Relaxed structures from a DFT study of Hf in place of Al at the 180° domain wall on (10-10) in wurtzite AlN

They can include metastable forms and reference structures, such as a clean host or a free molecule. Learned potentials proposed many of the starting structures, and made any amorphous part.

The defect with the wall at one place (Al215HfN216, charge +1), relaxed in r2SCAN+rVV10:
432
Lattice="14.9181 0 0 0 12.4148 0 -0.0006 1.5534 24.2525" pbc="T T T"
N 2.712 2.243 0.938
Al 4.632 2.243 0.943
N 7.683 2.243 0.938
Al 9.603 2.243 0.943
N 12.657 2.243 0.939
Al 14.577 2.243 0.943
N 2.712 5.347 0.937
Al 4.632 5.346 0.942
N 7.683 5.346 0.938
Al 9.603 5.347 0.942
N 12.657 5.346 0.938
Al 14.576 5.347 0.941
N 2.712 8.45 0.938
Al 4.632 8.45 0.943
N 7.683 8.45 0.938
Al 9.603 8.45 0.943
N 12.657 8.45 0.939
Al 14.577 8.449 0.942
N 2.712 11.554 0.938
Al 4.632 11.554 0.943
N 7.683 11.554 0.938
Al 9.603 11.554 0.943
N 12.657 11.554 0.939
Al 14.577 11.554 0.942
N 0.243 0.691 1.808
Al 2.13 0.691 1.797
N 5.214 0.691 1.811
Al 7.102 0.691 1.798
N 10.187 0.691 1.81
Al 12.074 0.691 1.798
N 0.243 3.796 1.808
Al 2.13 3.795 1.797
N 5.215 3.795 1.811
Al 7.102 3.795 1.798
N 10.186 3.795 1.81
Al 12.073 3.795 1.797
N 0.243 6.897 1.808
Al 2.13 6.898 1.797
N 5.214 6.898 1.811
Al 7.102 6.898 1.798
N 10.186 6.898 1.81
Al 12.073 6.898 1.797
N 0.243 10.001 1.808
Al 2.13 10.002 1.797
N 5.214 10.002 1.811
Al 7.102 10.002 1.798
N 10.187 10.002 1.81
Al 12.074 10.002 1.798
N 2.722 0.692 3.598
Al 4.618 0.692 3.604
N 7.693 0.692 3.599
Al 9.589 0.692 3.602
N 12.667 0.691 3.599
Al 14.563 0.692 3.599
N 2.722 3.796 3.598
Al 4.618 3.796 3.604
N 7.693 3.795 3.599
Al 9.588 3.796 3.603
N 12.666 3.796 3.597
Al 14.562 3.798 3.598
N 2.722 6.897 3.598
Al 4.618 6.898 3.604
N 7.693 6.898 3.599
Al 9.588 6.897 3.603
N 12.666 6.897 3.597
Al 14.562 6.896 3.598
N 2.722 10.001 3.598
Al 4.618 10.002 3.603
N 7.693 10.002 3.599
Al 9.589 10.002 3.602
N 12.667 10.002 3.599
Al 14.563 10.001 3.599
N 0.236 2.247 4.485
Al 2.133 2.245 4.48
N 5.208 2.243 4.495
Al 7.103 2.244 4.483
N 10.178 2.244 4.493
Al 12.074 2.245 4.48
N 0.235 5.347 4.494
Al 2.131 5.347 4.484
N 5.207 5.347 4.497
Al 7.103 5.347 4.485
N 10.179 5.347 4.495
Al 12.075 5.347 4.483
N 0.236 8.446 4.485
Al 2.133 8.448 4.48
Al 7.103 8.449 4.483
N 10.178 8.449 4.493
Al 12.074 8.448 4.48
N 5.208 8.45 4.495
N 0.236 11.554 4.487
Al 2.132 11.554 4.479
N 5.208 11.554 4.494
Al 7.103 11.554 4.481
N 10.18 11.554 4.493
Al 12.075 11.554 4.482
N 2.733 2.247 6.28
Al 4.62 2.245 6.291
N 7.698 2.246 6.282
Al 9.584 2.247 6.287
N 12.671 2.245 6.279
Al 14.558 2.253 6.272
N 2.727 5.347 6.285
Al 4.615 5.347 6.293
N 7.699 5.347 6.284
Al 9.586 5.347 6.29
N 12.673 5.347 6.282
Al 14.56 5.347 6.289
N 2.733 8.447 6.28
Al 4.62 8.448 6.291
N 7.698 8.448 6.282
Al 9.584 8.446 6.287
N 12.672 8.448 6.279
Al 14.558 8.441 6.272
N 2.736 11.554 6.279
Al 4.625 11.554 6.29
N 7.697 11.554 6.28
Al 9.582 11.554 6.284
N 12.671 11.554 6.286
Al 14.559 11.554 6.276
N 0.235 0.701 7.12
Al 2.156 0.693 7.131
Al 7.122 0.692 7.145
Al 12.077 0.697 7.136
Al 2.146 3.795 7.147
Al 7.116 3.796 7.149
Al 12.087 3.797 7.145
Al 2.146 6.899 7.147
Al 7.116 6.897 7.149
Al 12.087 6.897 7.145
N 0.236 9.993 7.12
Al 2.156 10 7.131
Al 7.122 10.001 7.145
Al 12.077 9.997 7.136
N 5.2 0.692 7.161
N 10.16 0.692 7.151
N 0.223 3.794 7.157
N 5.195 3.796 7.16
N 10.168 3.795 7.157
N 0.223 6.9 7.157
N 5.195 6.898 7.16
N 10.168 6.898 7.157
N 5.2 10.001 7.161
N 10.16 10.002 7.151
Al 0.317 0.728 8.97
N 2.233 0.691 9.026
Al 5.314 0.696 9.033
N 7.231 0.691 9.029
Al 10.252 0.702 9.024
N 12.171 0.708 9.02
Al 0.319 3.801 9.029
N 2.238 3.793 9.033
Al 5.296 3.797 9.035
N 7.214 3.796 9.031
Al 10.266 3.799 9.031
N 12.188 3.798 9.027
Al 0.319 6.893 9.029
N 2.238 6.901 9.033
Al 5.296 6.897 9.035
N 7.214 6.898 9.031
Al 10.266 6.894 9.031
N 12.188 6.896 9.028
Al 0.317 9.966 8.97
N 2.233 10.003 9.027
Al 5.314 9.998 9.033
N 7.231 10.003 9.029
Al 10.252 9.992 9.024
N 12.171 9.986 9.02
N 14.603 11.554 9.747
Al 12.71 11.554 9.835
Al 2.829 2.245 9.89
N 4.716 2.24 9.908
Al 7.799 2.248 9.893
N 9.684 2.249 9.904
N 14.653 2.239 9.91
Al 12.757 2.251 9.892
Al 2.825 5.347 9.893
N 4.711 5.347 9.907
Al 7.796 5.347 9.894
N 9.684 5.347 9.906
Al 12.765 5.347 9.894
N 14.656 5.347 9.909
Al 2.829 8.449 9.89
Al 7.799 8.446 9.893
N 9.684 8.445 9.904
Al 12.757 8.443 9.892
N 4.716 8.454 9.908
N 14.653 8.455 9.91
Al 2.86 11.554 9.851
N 4.73 11.554 9.901
Al 7.81 11.554 9.896
N 9.708 11.554 9.909
N 2.232 2.243 11.696
Al 5.326 2.248 11.699
N 7.218 2.242 11.696
Al 0.342 2.308 11.701
Al 10.272 2.255 11.697
N 12.167 2.26 11.691
Al 0.341 5.347 11.701
N 2.235 5.347 11.694
Al 5.313 5.347 11.699
N 7.207 5.347 11.695
Al 10.278 5.347 11.7
N 12.173 5.347 11.693
Al 0.342 8.386 11.7
Al 5.326 8.446 11.699
Al 10.272 8.439 11.697
N 12.167 8.434 11.691
N 2.232 8.451 11.696
N 7.219 8.452 11.696
Hf 0.26 11.555 11.692
N 2.299 11.554 11.694
Al 5.325 11.554 11.7
N 7.22 11.554 11.695
Al 10.305 11.555 11.7
N 12.258 11.554 11.694
Al 2.828 3.802 12.594
N 4.723 3.794 12.591
Al 7.793 3.799 12.594
N 9.69 3.798 12.596
Al 12.758 3.807 12.596
N 14.659 3.819 12.602
Al 2.828 6.893 12.594
N 4.723 6.901 12.591
Al 7.794 6.896 12.594
N 9.691 6.896 12.596
Al 12.758 6.887 12.596
N 14.659 6.876 12.602
Al 2.86 9.972 12.609
N 4.739 9.999 12.594
Al 7.807 10.004 12.591
N 9.717 10.006 12.591
Al 12.709 9.955 12.621
Al 2.86 13.137 12.609
N 4.739 13.11 12.594
Al 7.807 13.105 12.591
N 9.717 13.103 12.591
Al 12.709 13.154 12.621
N 14.619 0.814 12.667
N 14.619 9.88 12.667
Al 0.334 3.804 14.399
N 2.233 3.795 14.384
Al 5.311 3.797 14.388
N 7.207 3.796 14.385
Al 10.278 3.798 14.391
N 12.178 3.796 14.387
Al 0.334 6.89 14.399
N 2.233 6.9 14.384
Al 5.312 6.898 14.388
N 7.207 6.899 14.385
Al 10.278 6.897 14.391
N 12.178 6.898 14.387
N 2.232 10.001 14.384
Al 5.325 10.001 14.392
N 7.219 10.003 14.383
Al 10.271 10 14.402
N 12.169 9.999 14.405
N 2.232 13.108 14.384
Al 5.325 13.108 14.392
N 7.219 13.107 14.383
Al 10.271 13.109 14.402
N 12.168 13.111 14.405
Al 0.34 9.97 14.451
Al 0.34 13.14 14.451
N 4.723 2.242 15.28
Al 7.795 2.247 15.286
N 9.692 2.247 15.286
Al 2.828 2.251 15.291
Al 12.761 2.254 15.3
N 14.66 2.264 15.311
Al 2.822 5.348 15.286
N 4.719 5.347 15.28
Al 7.794 5.347 15.285
N 9.692 5.347 15.284
Al 12.764 5.347 15.291
N 14.663 5.347 15.292
Al 2.828 8.444 15.291
Al 7.796 8.447 15.286
N 9.692 8.447 15.286
Al 12.761 8.441 15.3
N 14.66 8.431 15.31
N 4.723 8.452 15.28
Al 2.829 11.555 15.287
N 4.725 11.555 15.277
Al 7.798 11.555 15.287
N 9.693 11.555 15.287
Al 12.759 11.555 15.294
N 14.665 11.555 15.279
N 2.233 2.245 17.076
Al 5.309 2.244 17.078
N 7.206 2.244 17.073
Al 10.277 2.246 17.083
N 12.175 2.246 17.083
Al 0.336 2.254 17.099
Al 0.334 5.348 17.087
N 2.232 5.348 17.074
Al 5.308 5.348 17.077
N 7.205 5.348 17.073
Al 10.278 5.347 17.08
N 12.177 5.348 17.078
Al 0.336 8.441 17.099
Al 10.277 8.449 17.083
N 12.175 8.449 17.083
N 2.233 8.45 17.075
Al 5.309 8.451 17.078
N 7.206 8.451 17.073
Al 0.335 11.555 17.089
N 2.232 11.555 17.07
Al 5.31 11.555 17.078
N 7.206 11.555 17.073
Al 10.28 11.555 17.084
N 12.18 11.555 17.079
Al 2.823 3.797 17.975
N 4.719 3.796 17.968
Al 7.793 3.796 17.972
N 9.69 3.797 17.972
Al 12.765 3.798 17.98
N 14.663 3.8 17.982
Al 2.823 6.898 17.975
N 4.719 6.899 17.968
Al 7.793 6.899 17.972
N 9.69 6.898 17.972
Al 12.765 6.897 17.98
N 14.662 6.895 17.982
Al 2.823 10.003 17.973
N 4.719 10.004 17.967
Al 7.794 10.003 17.972
N 9.692 10.003 17.971
Al 12.765 10.001 17.978
N 14.664 10.002 17.972
Al 2.823 13.107 17.973
N 4.719 13.106 17.967
Al 7.794 13.107 17.972
N 9.692 13.107 17.971
Al 12.765 13.108 17.978
N 14.664 13.107 17.972
Al 0.334 3.798 19.774
N 2.232 3.796 19.763
Al 5.306 3.796 19.765
N 7.204 3.796 19.761
Al 10.277 3.796 19.768
N 12.176 3.796 19.767
Al 0.334 6.897 19.774
N 2.232 6.899 19.763
Al 5.306 6.899 19.765
N 7.204 6.899 19.761
Al 10.277 6.899 19.768
N 12.176 6.899 19.767
Al 0.333 10.003 19.77
N 2.232 10.004 19.761
Al 5.306 10.003 19.765
N 7.204 10.003 19.76
Al 10.278 10.003 19.768
N 12.177 10.003 19.765
Al 0.333 13.107 19.77
N 2.232 13.107 19.761
Al 5.306 13.107 19.765
N 7.205 13.107 19.761
Al 10.278 13.107 19.768
N 12.177 13.107 19.765
Al 2.824 2.244 20.654
N 4.719 2.244 20.655
Al 7.796 2.244 20.653
N 9.691 2.244 20.658
Al 12.768 2.244 20.656
N 14.664 2.244 20.659
Al 2.825 5.348 20.655
N 4.719 5.348 20.656
Al 7.795 5.348 20.653
N 9.69 5.348 20.658
Al 12.768 5.348 20.658
N 14.663 5.348 20.663
Al 2.824 8.451 20.654
N 4.719 8.452 20.655
Al 7.796 8.451 20.653
N 9.691 8.451 20.657
Al 12.768 8.451 20.656
N 14.664 8.452 20.659
Al 2.824 11.555 20.654
N 4.719 11.555 20.655
Al 7.796 11.555 20.653
N 9.691 11.555 20.657
Al 12.768 11.555 20.656
N 14.664 11.555 20.658
N 2.225 2.244 22.445
N 7.197 2.244 22.445
N 12.17 2.244 22.447
N 2.225 5.348 22.446
N 7.197 5.348 22.445
N 12.169 5.348 22.448
N 2.225 8.452 22.445
N 7.197 8.452 22.444
N 12.169 8.452 22.447
N 2.225 11.555 22.445
N 7.198 11.555 22.444
N 12.17 11.555 22.447
Al 0.337 2.244 22.458
Al 5.31 2.244 22.456
Al 10.282 2.244 22.457
Al 0.338 5.348 22.46
Al 5.31 5.348 22.456
Al 10.281 5.348 22.458
Al 0.337 8.452 22.458
Al 5.31 8.452 22.455
Al 10.282 8.452 22.457
Al 0.337 11.555 22.458
Al 5.31 11.555 22.456
Al 10.282 11.555 22.457
Al 2.809 3.796 23.313
N 4.729 3.796 23.317
Al 7.781 3.796 23.312
N 9.7 3.796 23.318
Al 12.753 3.796 23.314
N 14.673 3.796 23.319
Al 2.81 6.9 23.312
N 4.729 6.9 23.317
Al 7.781 6.9 23.312
N 9.7 6.9 23.318
Al 12.753 6.9 23.313
N 14.673 6.9 23.318
Al 2.809 10.003 23.312
N 4.729 10.003 23.317
Al 7.781 10.003 23.312
N 9.7 10.004 23.318
Al 12.753 10.004 23.313
N 14.673 10.004 23.318
Al 2.809 13.107 23.312
N 4.729 13.107 23.317
Al 7.781 13.107 23.312
N 9.7 13.107 23.318
Al 12.754 13.107 23.314
N 14.673 13.107 23.318

The defect with the wall at one place (Al215HfN216, charge +1), relaxed in r2SCAN+rVV10:
432
Lattice="14.9181 0 0 0 12.4148 0 -0.0006 1.5534 24.2525" pbc="T T T"
N 2.714 2.243 0.937
Al 4.633 2.243 0.942
N 7.685 2.243 0.939
Al 9.604 2.243 0.943
N 12.658 2.243 0.939
Al 14.578 2.243 0.941
N 2.714 5.347 0.936
Al 4.634 5.346 0.942
N 7.684 5.346 0.939
Al 9.604 5.346 0.943
N 12.657 5.347 0.938
Al 14.577 5.347 0.939
N 2.714 8.45 0.937
Al 4.633 8.45 0.942
N 12.658 8.45 0.939
Al 14.578 8.449 0.94
N 7.685 8.45 0.939
Al 9.604 8.45 0.943
N 2.713 11.554 0.937
Al 4.633 11.554 0.942
N 7.685 11.554 0.939
Al 9.604 11.554 0.943
N 12.658 11.554 0.939
Al 14.578 11.554 0.941
N 0.245 0.691 1.806
Al 2.132 0.691 1.797
N 5.216 0.691 1.81
Al 7.104 0.691 1.8
N 10.188 0.691 1.812
Al 12.076 0.691 1.798
N 0.244 3.796 1.806
Al 2.132 3.796 1.796
N 5.217 3.795 1.81
Al 7.104 3.795 1.8
N 10.188 3.795 1.812
Al 12.075 3.795 1.798
N 0.244 6.897 1.806
Al 2.132 6.897 1.796
N 5.217 6.898 1.81
Al 7.104 6.898 1.8
N 10.188 6.898 1.812
Al 12.075 6.898 1.798
N 0.244 10.001 1.806
Al 2.132 10.002 1.796
N 5.216 10.002 1.81
Al 7.104 10.002 1.8
N 10.188 10.002 1.812
Al 12.076 10.002 1.798
N 2.724 0.692 3.597
Al 4.62 0.692 3.602
N 7.696 0.691 3.6
Al 9.59 0.691 3.603
N 12.669 0.692 3.599
Al 14.564 0.693 3.595
N 2.725 3.797 3.596
Al 4.62 3.796 3.602
N 7.696 3.795 3.6
Al 9.59 3.795 3.603
N 12.668 3.796 3.597
Al 14.563 3.799 3.594
N 2.725 6.896 3.596
Al 4.62 6.897 3.602
N 7.696 6.898 3.6
Al 9.59 6.898 3.603
N 12.668 6.897 3.597
Al 14.563 6.894 3.594
N 2.724 10.001 3.597
Al 4.62 10.001 3.602
N 7.696 10.002 3.6
Al 9.59 10.002 3.603
N 12.669 10.001 3.598
Al 14.564 10 3.595
N 0.239 2.248 4.48
Al 2.138 2.246 4.482
N 5.211 2.243 4.494
Al 7.109 2.243 4.49
N 10.181 2.243 4.496
Al 12.078 2.245 4.484
N 0.238 5.347 4.492
Al 2.137 5.347 4.487
N 5.21 5.347 4.496
Al 7.108 5.347 4.491
N 10.182 5.347 4.496
Al 12.08 5.347 4.488
N 0.239 8.445 4.48
Al 2.138 8.447 4.482
N 5.211 8.45 4.494
Al 12.079 8.448 4.484
Al 7.109 8.45 4.49
N 10.181 8.451 4.496
N 0.239 11.554 4.481
Al 2.138 11.554 4.482
N 5.21 11.554 4.494
Al 7.108 11.554 4.489
N 10.183 11.554 4.496
Al 12.081 11.554 4.485
N 2.728 2.248 6.28
Al 4.626 2.246 6.284
N 7.696 2.243 6.288
Al 9.593 2.244 6.286
N 12.668 2.247 6.281
Al 14.566 2.257 6.261
N 2.724 5.347 6.285
Al 4.623 5.347 6.286
N 7.696 5.347 6.288
Al 9.593 5.347 6.286
N 12.669 5.347 6.285
Al 14.568 5.347 6.282
N 2.728 8.445 6.28
Al 4.626 8.448 6.284
Al 9.593 8.449 6.286
N 12.668 8.447 6.281
Al 14.566 8.436 6.261
N 7.696 8.45 6.288
N 2.726 11.554 6.283
Al 4.627 11.554 6.284
N 7.696 11.554 6.287
Al 9.592 11.554 6.284
N 12.671 11.554 6.284
Al 14.57 11.554 6.264
N 0.244 0.706 7.139
N 0.244 9.988 7.139
Al 2.139 0.698 7.154
N 5.212 0.692 7.182
Al 7.108 0.691 7.173
N 10.181 0.689 7.185
Al 12.072 0.695 7.159
N 0.237 3.795 7.181
Al 2.135 3.796 7.171
N 5.209 3.795 7.184
Al 7.104 3.795 7.174
N 10.181 3.795 7.183
Al 12.075 3.797 7.171
N 0.237 6.898 7.181
Al 2.135 6.897 7.171
N 5.209 6.898 7.184
Al 7.104 6.898 7.174
N 10.181 6.898 7.183
Al 12.075 6.896 7.171
Al 2.139 9.995 7.154
N 5.212 10.002 7.183
Al 7.108 10.003 7.173
N 10.181 10.004 7.185
Al 12.072 9.999 7.159
Al 14.558 0.735 8.902
Al 14.558 9.959 8.902
N 2.735 0.701 8.96
Al 4.629 0.698 8.976
N 7.706 0.686 8.975
Al 9.594 0.69 8.982
N 12.679 0.701 8.96
N 2.731 3.795 8.97
Al 4.621 3.796 8.98
N 7.7 3.795 8.972
Al 9.585 3.797 8.976
N 12.675 3.797 8.971
Al 14.562 3.802 8.975
N 2.731 6.899 8.97
Al 4.621 6.898 8.98
N 7.7 6.899 8.972
Al 9.585 6.896 8.976
N 12.675 6.897 8.971
Al 14.562 6.892 8.975
N 2.735 9.992 8.96
Al 4.629 9.996 8.976
N 7.706 10.008 8.975
Al 9.593 10.004 8.982
N 12.679 9.993 8.96
N 0.24 11.554 9.682
N 0.225 2.239 9.848
Al 2.152 2.247 9.836
N 5.203 2.244 9.85
Al 7.124 2.243 9.84
N 10.166 2.243 9.844
Al 12.083 2.251 9.834
N 0.231 5.347 9.848
Al 2.153 5.347 9.838
N 5.196 5.347 9.848
Al 7.118 5.347 9.84
N 10.166 5.347 9.846
Al 12.084 5.347 9.839
Al 2.152 8.447 9.836
Al 12.083 8.443 9.834
N 0.225 8.455 9.848
N 5.203 8.45 9.85
Al 7.124 8.451 9.84
N 10.166 8.45 9.844
Al 2.187 11.554 9.787
Al 7.114 11.554 9.839
Al 12.108 11.554 9.809
N 5.189 11.554 9.85
N 10.206 11.554 9.86
N 2.237 2.249 11.72
Al 5.306 2.243 11.726
N 7.228 2.238 11.721
Al 0.327 2.316 11.727
Al 10.254 2.257 11.719
N 12.172 2.265 11.715
Al 0.33 5.347 11.726
N 2.249 5.347 11.719
Al 5.298 5.347 11.725
N 7.215 5.347 11.72
Al 10.258 5.347 11.724
N 12.176 5.347 11.718
Al 0.327 8.378 11.727
N 2.237 8.445 11.72
Al 10.254 8.437 11.719
N 12.172 8.429 11.715
Al 5.306 8.451 11.726
N 7.228 8.456 11.721
Hf 0.141 11.555 11.698
N 2.222 11.555 11.704
Al 5.306 11.555 11.728
N 7.223 11.555 11.718
Al 10.304 11.554 11.726
N 12.331 11.555 11.712
Al 2.833 3.801 12.59
N 4.717 3.793 12.595
Al 7.793 3.797 12.589
N 9.679 3.797 12.599
Al 12.761 3.811 12.591
N 14.65 3.826 12.607
Al 2.833 6.893 12.59
N 4.717 6.902 12.595
Al 7.793 6.897 12.589
N 9.679 6.897 12.599
Al 12.761 6.883 12.591
N 14.65 6.869 12.607
Al 12.712 9.935 12.632
Al 2.83 9.983 12.595
N 4.708 10.005 12.593
Al 7.812 10.007 12.583
N 9.717 10.01 12.593
Al 2.829 13.126 12.595
N 4.708 13.104 12.593
Al 7.812 13.102 12.583
N 9.717 13.099 12.593
Al 12.712 13.174 12.632
N 14.609 0.843 12.681
N 14.609 9.852 12.681
Al 0.334 3.805 14.405
N 2.231 3.795 14.384
Al 5.312 3.797 14.393
N 7.204 3.796 14.385
Al 10.277 3.798 14.395
N 12.175 3.796 14.388
Al 0.334 6.889 14.405
N 2.231 6.899 14.384
Al 5.312 6.898 14.393
N 7.204 6.898 14.385
Al 10.278 6.897 14.395
N 12.175 6.898 14.388
N 2.228 10.001 14.385
Al 5.316 10.002 14.391
N 7.213 10.003 14.378
Al 10.268 10 14.41
N 12.162 9.998 14.412
N 2.228 13.108 14.385
Al 5.316 13.107 14.391
N 7.213 13.106 14.378
Al 10.268 13.109 14.41
N 12.162 13.112 14.412
Al 0.34 9.966 14.457
Al 0.34 13.143 14.457
Al 2.824 2.25 15.288
N 4.72 2.242 15.279
Al 7.789 2.247 15.284
N 9.686 2.248 15.286
Al 12.758 2.256 15.303
N 14.657 2.267 15.316
Al 2.819 5.347 15.285
N 4.716 5.347 15.28
Al 7.791 5.347 15.284
N 9.689 5.347 15.284
Al 12.761 5.347 15.291
N 14.66 5.347 15.295
Al 2.824 8.445 15.288
Al 7.789 8.448 15.284
N 9.686 8.447 15.286
Al 12.758 8.438 15.303
N 14.657 8.428 15.316
N 4.72 8.453 15.279
Al 2.824 11.555 15.285
N 4.72 11.555 15.277
Al 7.789 11.555 15.285
N 9.686 11.555 15.288
Al 12.755 11.555 15.296
N 14.66 11.555 15.276
N 2.232 2.245 17.076
Al 5.307 2.244 17.078
N 7.203 2.243 17.073
Al 10.274 2.246 17.084
N 12.171 2.247 17.086
Al 0.335 2.254 17.102
Al 0.332 5.347 17.089
N 2.23 5.347 17.075
Al 5.306 5.347 17.077
N 7.203 5.348 17.073
Al 10.276 5.347 17.081
N 12.174 5.348 17.079
Al 0.335 8.441 17.102
Al 10.274 8.449 17.084
N 12.171 8.448 17.086
N 2.232 8.45 17.076
Al 5.307 8.451 17.078
N 7.203 8.452 17.073
Al 0.332 11.555 17.088
N 2.229 11.555 17.071
Al 5.306 11.555 17.078
N 7.202 11.555 17.072
Al 10.276 11.555 17.086
N 12.176 11.555 17.081
Al 2.822 3.797 17.974
N 4.718 3.796 17.968
Al 7.79 3.796 17.972
N 9.687 3.797 17.973
Al 12.762 3.799 17.981
N 14.66 3.801 17.984
Al 2.822 6.898 17.974
N 4.718 6.899 17.968
Al 7.79 6.899 17.972
N 9.687 6.898 17.973
Al 12.762 6.896 17.981
N 14.66 6.894 17.984
Al 2.821 10.003 17.973
N 4.717 10.004 17.967
Al 7.791 10.003 17.972
N 9.688 10.003 17.972
Al 12.762 10.001 17.979
N 14.662 10.002 17.973
Al 2.821 13.107 17.973
N 4.717 13.106 17.967
Al 7.791 13.107 17.972
N 9.688 13.107 17.972
Al 12.762 13.109 17.979
N 14.662 13.107 17.973
Al 0.333 3.798 19.776
N 2.231 3.796 19.763
Al 5.305 3.796 19.765
N 7.203 3.796 19.761
Al 10.275 3.796 19.769
N 12.174 3.797 19.768
Al 0.333 6.897 19.776
N 2.231 6.899 19.763
Al 5.305 6.899 19.765
N 7.203 6.9 19.761
Al 10.275 6.899 19.769
N 12.174 6.898 19.768
Al 0.332 10.003 19.77
N 2.231 10.004 19.761
Al 5.305 10.004 19.765
N 7.203 10.003 19.761
Al 10.276 10.003 19.768
N 12.175 10.003 19.765
Al 0.332 13.107 19.77
N 2.231 13.107 19.761
Al 5.305 13.107 19.765
N 7.203 13.107 19.761
Al 10.276 13.107 19.769
N 12.175 13.107 19.766
Al 2.823 2.244 20.654
N 4.718 2.244 20.655
Al 7.795 2.244 20.653
N 9.689 2.244 20.658
Al 12.767 2.244 20.657
N 14.663 2.244 20.659
Al 2.824 5.348 20.655
N 4.718 5.348 20.656
Al 7.794 5.348 20.654
N 9.689 5.348 20.659
Al 12.767 5.348 20.659
N 14.662 5.348 20.664
Al 2.823 8.452 20.653
N 4.718 8.452 20.655
Al 7.795 8.451 20.653
N 9.689 8.451 20.658
Al 12.767 8.451 20.657
N 14.663 8.452 20.659
Al 2.823 11.555 20.653
N 4.718 11.555 20.655
Al 7.795 11.555 20.653
N 9.69 11.555 20.658
Al 12.767 11.555 20.656
N 14.662 11.555 20.658
N 2.225 2.244 22.445
N 7.197 2.244 22.445
N 12.169 2.244 22.448
N 2.225 5.348 22.446
N 7.198 5.348 22.445
N 12.168 5.348 22.449
N 2.225 8.452 22.445
N 7.198 8.452 22.445
N 12.169 8.452 22.447
N 2.225 11.555 22.445
N 7.198 11.555 22.445
N 12.169 11.555 22.447
Al 0.337 2.244 22.458
Al 5.31 2.244 22.455
Al 10.282 2.244 22.457
Al 0.338 5.348 22.46
Al 5.311 5.348 22.456
Al 10.281 5.348 22.458
Al 0.337 8.452 22.457
Al 5.31 8.452 22.455
Al 10.281 8.451 22.457
Al 0.337 11.555 22.457
Al 5.31 11.555 22.455
Al 10.281 11.555 22.457
Al 2.81 3.796 23.312
N 4.729 3.796 23.317
Al 7.781 3.796 23.313
N 9.7 3.796 23.319
Al 12.753 3.796 23.314
N 14.673 3.796 23.318
Al 2.811 6.9 23.312
N 4.73 6.9 23.316
Al 7.781 6.9 23.313
N 9.7 6.9 23.319
Al 12.753 6.9 23.313
N 14.673 6.9 23.317
Al 2.81 10.003 23.312
N 4.729 10.003 23.317
Al 7.781 10.003 23.313
N 9.701 10.004 23.319
Al 12.753 10.003 23.313
N 14.673 10.003 23.317
Al 2.81 13.107 23.312
N 4.729 13.107 23.317
Al 7.781 13.107 23.313
N 9.701 13.107 23.319
Al 12.753 13.107 23.314
N 14.673 13.107 23.317
